Relaxed crystal structures

V (Pm-3n), no spin, relaxed in r2SCAN:
{"group": "Pm-3n", "cell": {"a": 4.764}, "sites": [["V", "6c", 0.25, 0, 0.5], ["V", "2a", 0, 0, 0]]}

Ca5Ac2 (I4/mmm), relaxed in r2SCAN:
{"group": "I4/mmm", "cell": {"a": 3.963, "c": 39.295}, "sites": [["Ca", "2a", 0, 0, 0], ["Ca", "4e", 0, 0, 0.1405], ["Ca", "4e", 0, 0, 0.43], ["Ac", "4e", 0, 0, 0.2851]]}

Cu5S4 (P3m1), relaxed in r2SCAN:
{"group": "P3m1", "cell": {"a": 3.81, "c": 11.746}, "sites": [["S", "1a", 0, 0, 0], ["Cu", "1b", "1/3", "2/3", 0.0572], ["S", "1b", "1/3", "2/3", 0.2568], ["Cu", "1a", 0, 0, 0.2686], ["Cu", "1c", "2/3", "1/3", 0.3755], ["S", "1c", "2/3", "1/3", 0.5646], ["Cu", "1b", "1/3", "2/3", 0.5566], ["Cu", "1c", "2/3", "1/3", 0.7657], ["S", "1a", 0, 0, 0.8195]]}
